Relaxed structures: I4/mcm Ba3TiS5(001) on F-43m InP(100)

1 cell of Ba3TiS5(001) on 4 of InP(100), with [100] along [01-1]; the film is strained by −1.2% and −1.2% in the plane and +1.2% along its normal. The learned potential PET-MAD placed the film on the substrate, for up to three pairs of terminations. DFT then relaxed up to 6 Å on each side of the interface, with the rest of the substrate held and the rest of the film rigid, and the same atoms of each slab alone.

The interface (18 Ba, 32 In, 32 P, 30 S and 6 Ti atoms), relaxed in r2SCAN+rVV10:
118
Lattice="0 8.3241 0 -8.3241 0 0 0 0 60.48" pbc="T T F"
In -0.001 0.005 7.754
In -4.163 4.167 7.754
P -4.161 1.784 7.959
P 0.001 2.387 7.961
P -8.323 5.946 7.959
P -4.161 6.549 7.961
In -6.242 2.08 9.514
In -2.084 2.08 9.515
In -6.247 6.242 9.515
In -2.08 6.242 9.514
P -6.236 4.16 11.003
P -2.088 4.161 11.002
P -6.25 8.323 11.002
P -2.074 8.322 11.003
In -4.162 0 12.466
In 0 0 12.466
In -4.162 4.162 12.466
In 0 4.162 12.466
P -4.162 2.081 13.937
P 0 2.081 13.937
P -4.162 6.243 13.937
P 0 6.243 13.937
In -6.243 2.081 15.409
In -2.081 2.081 15.409
In -6.243 6.243 15.409
In -2.081 6.243 15.409
P -6.243 0 16.88
P -2.081 0 16.88
P -6.243 4.162 16.88
P -2.081 4.162 16.88
In -4.162 0 18.352
In 0 0 18.352
In -4.162 4.162 18.352
In 0 4.162 18.352
P -4.162 2.081 19.823
P 0 2.081 19.823
P -4.162 6.243 19.823
P 0 6.243 19.823
In -6.243 2.081 21.295
In -2.081 2.081 21.295
In -6.243 6.243 21.295
In -2.081 6.243 21.295
P -6.243 0 22.766
P -2.081 0 22.766
P -6.243 4.162 22.766
P -2.081 4.162 22.766
In -4.162 0 24.238
In 0 0 24.238
In -4.162 4.162 24.238
In 0 4.162 24.238
P -8.302 2.089 25.73
P -4.167 2.076 25.709
P -8.31 6.229 25.725
P -4.212 6.252 25.691
In -2.141 6.278 27.128
In -6.213 2.015 27.236
In -2.091 1.976 27.183
In -6.225 6.411 27.245
P -2.419 4.135 28.702
P -5.991 4.213 28.705
P -1.798 8.239 28.661
P -6.431 0.049 28.882
In -0.047 4.328 28.896
In -4.062 0.14 29.7
Ba -0.449 1.321 31.401
Ba -4.373 3.887 31.624
S -3.461 1.021 31.827
S -6.535 2.393 33.357
S -1.867 3.704 33.485
S -4.587 6.151 33.646
S -0.334 7.786 33.718
Ti -7.371 0.896 34.853
Ti -3.162 4.946 34.866
Ba -3.146 0.753 35.089
Ba -7.369 5.021 35.18
S -4.399 3.652 36.245
S -0.291 2.049 36.33
S -1.988 6.197 36.345
S -6.057 8.029 36.259
S -3.189 0.83 38.422
Ba -6.014 2.167 38.421
Ba -1.852 3.655 38.422
S -7.351 4.992 38.422
Ba -4.527 6.33 38.422
Ba -0.364 7.817 38.422
S -0.278 2.081 40.561
S -4.44 3.742 40.561
S -1.939 6.243 40.56
S -6.101 7.904 40.561
Ti -7.351 0.83 41.932
Ba -3.189 0.83 41.932
Ba -7.351 4.992 41.932
Ti -3.189 4.992 41.932
S -6.101 2.081 43.303
S -1.939 3.742 43.303
S -4.44 6.243 43.303
S -0.278 7.904 43.303
S -3.189 0.83 45.443
Ba -0.365 2.168 45.442
Ba -4.527 3.655 45.442
S -7.351 4.992 45.443
Ba -1.852 6.329 45.442
Ba -6.014 7.817 45.442
S -6.075 2.046 47.533
S -4.387 6.223 47.535
S -1.993 3.656 47.599
S -0.319 8 47.596
Ba -7.357 5.024 48.662
Ba -3.16 0.743 48.956
Ti -7.328 0.875 48.974
Ti -3.215 4.954 48.98
S -1.798 6.133 50.23
S -6.044 7.809 50.171
S -8.311 2.345 50.408
S -4.527 3.712 50.369
Ba -2.06 3.704 52.221
Ba -5.86 1.541 52.318
S -3.097 1.097 52.725

The strained slab of I4/mcm Ba3TiS5(001) alone (18 Ba, 30 S and 6 Ti atoms), relaxed in r2SCAN+rVV10:
54
Lattice="0 8.3241 0 -8.3241 0 0 0 0 35.84" pbc="T T F"
S -3.183 1.503 6.784
Ba -0.576 1.585 7.832
Ba -4.356 3.808 7.9
S -6.367 2.336 9.792
S -1.968 3.598 9.88
S -4.57 6.18 10.009
S -0.403 7.855 10.064
Ti -7.387 0.893 11.224
Ti -3.196 4.951 11.24
Ba -3.191 0.773 11.502
Ba -7.355 5.03 11.558
S -6.103 8.005 12.642
S -0.29 2.077 12.697
S -4.431 3.704 12.662
S -1.988 6.196 12.7
S -3.209 0.84 14.795
Ba -6.034 2.177 14.794
Ba -1.871 3.665 14.794
S -7.371 5.002 14.794
Ba -4.546 6.339 14.794
Ba -0.384 7.827 14.794
S -0.297 2.091 16.933
S -4.459 3.751 16.933
S -1.958 6.252 16.933
S -6.12 7.913 16.933
Ti -7.371 0.84 18.304
Ba -3.209 0.84 18.304
Ba -7.371 5.002 18.304
Ti -3.209 5.002 18.304
S -6.12 2.091 19.675
S -1.958 3.751 19.675
S -4.459 6.253 19.675
S -0.297 7.913 19.675
S -3.209 0.84 21.815
Ba -0.384 2.177 21.814
Ba -4.546 3.665 21.814
S -7.371 5.002 21.815
Ba -1.871 6.339 21.814
Ba -6.034 7.827 21.814
S -6.095 2.055 23.905
S -4.407 6.232 23.908
S -2.013 3.665 23.971
S -0.339 8.009 23.968
Ba -7.376 5.033 25.035
Ba -3.18 0.753 25.329
Ti -7.347 0.885 25.346
Ti -3.234 4.964 25.352
S -6.063 7.819 26.543
S -1.817 6.142 26.602
S -4.546 3.722 26.741
S -0.006 2.355 26.78
Ba -2.079 3.713 28.593
Ba -5.879 1.551 28.691
S -3.116 1.106 29.098

The interface (18 Ba, 32 In, 32 P, 30 S and 6 Ti atoms), relaxed in r2SCAN+rVV10:
118
Lattice="0 8.3241 0 -8.3241 0 0 0 0 60.48" pbc="T T F"
P -4.158 2.026 6.659
P -8.32 6.188 6.659
In -5.768 2.087 8.481
In -2.56 2.091 8.491
In -1.606 6.25 8.481
In -6.722 6.253 8.491
P -6.248 0.008 9.892
P -2.081 0.005 9.889
P -6.243 4.167 9.889
P -2.086 4.17 9.892
In -0.003 0.025 11.388
In -0.002 4.137 11.384
In -4.165 4.187 11.388
In -4.164 8.3 11.384
P -4.162 2.081 12.852
P 0 2.081 12.852
P -4.162 6.243 12.852
P 0 6.243 12.852
In -6.243 2.081 14.324
In -2.081 2.081 14.324
In -6.243 6.243 14.324
In -2.081 6.243 14.324
P -6.243 0 15.795
P -2.081 0 15.795
P -6.243 4.162 15.795
P -2.081 4.162 15.795
In -4.162 0 17.267
In 0 0 17.267
In -4.162 4.162 17.267
In 0 4.162 17.267
P -4.162 2.081 18.738
P 0 2.081 18.738
P -4.162 6.243 18.738
P 0 6.243 18.738
In -6.243 2.081 20.21
In -2.081 2.081 20.21
In -6.243 6.243 20.21
In -2.081 6.243 20.21
P -6.243 0 21.681
P -2.081 0 21.681
P -6.243 4.162 21.681
P -2.081 4.162 21.681
In -4.162 0 23.153
In 0 0 23.153
In -4.162 4.162 23.153
In 0 4.162 23.153
P -4.162 2.081 24.624
P 0 2.081 24.624
P -4.162 6.243 24.624
P 0 6.243 24.624
In -2.101 2.049 26.099
In -6.223 2.12 26.084
In -6.257 6.201 26.103
In -2.068 6.275 26.116
P -6.229 0.018 27.509
P -2.089 4.143 27.544
P -2.014 0.024 27.642
P -6.309 4.135 27.625
In -4.163 4.616 28.9
In -4.182 7.85 28.883
In -8.172 0.158 29.145
In -0.111 4 29.164
S -8.275 6.237 30.35
P -8.296 2.078 30.764
P -4.192 6.239 30.764
Ba -1.735 7.909 32.234
Ba -6.695 4.588 32.538
S -0.206 6.418 34.513
S -7.032 2.365 34.706
S -4.465 4.959 34.654
S -2.805 0.69 34.837
Ti -5.655 3.584 35.976
Ti -1.443 7.663 35.977
Ba -1.466 3.508 36.267
Ba -5.605 7.715 36.266
S -0.208 0.564 37.413
S -4.417 2.344 37.428
S -6.888 4.813 37.42
S -2.662 6.427 37.411
Ba -2.803 0.714 39.532
Ba -6.965 2.202 39.532
S -1.465 3.539 39.533
Ba -4.29 4.876 39.532
Ba -0.128 6.364 39.532
S -5.628 7.701 39.533
S -0.215 0.627 41.671
S -4.377 2.288 41.672
S -6.878 4.79 41.672
S -2.716 6.45 41.671
Ti -5.627 3.539 43.043
Ba -1.465 3.539 43.043
Ba -5.627 7.701 43.043
Ti -1.465 7.701 43.042
S -2.716 0.628 44.414
S -6.878 2.288 44.414
S -4.377 4.79 44.414
S -0.215 6.45 44.414
Ba -0.128 0.714 46.553
Ba -4.29 2.202 46.553
S -1.465 3.539 46.553
Ba -6.965 4.876 46.553
Ba -2.803 6.364 46.553
S -5.627 7.701 46.554
S -2.663 0.607 48.646
S -4.351 4.754 48.644
S -6.919 2.384 48.707
S -0.269 6.364 48.71
Ba -5.633 7.732 49.773
Ba -1.436 3.452 50.067
Ti -5.604 3.584 50.085
Ti -1.491 7.663 50.09
S -0.074 0.517 51.341
S -4.32 2.194 51.282
S -6.587 5.054 51.518
S -2.803 6.421 51.48
Ba -0.336 6.412 53.332
Ba -4.136 4.25 53.429
S -1.373 3.805 53.836
